Relaxed crystal structures

Rh2CoGe (Fm-3m), relaxed in r2SCAN:
{"group": "Fm-3m", "cell": {"a": 5.955}, "sites": [["Rh", "8c", 0.25, 0.25, 0.25], ["Co", "4a", 0, 0, 0], ["Ge", "4b", 0.5, 0.5, 0.5]]}
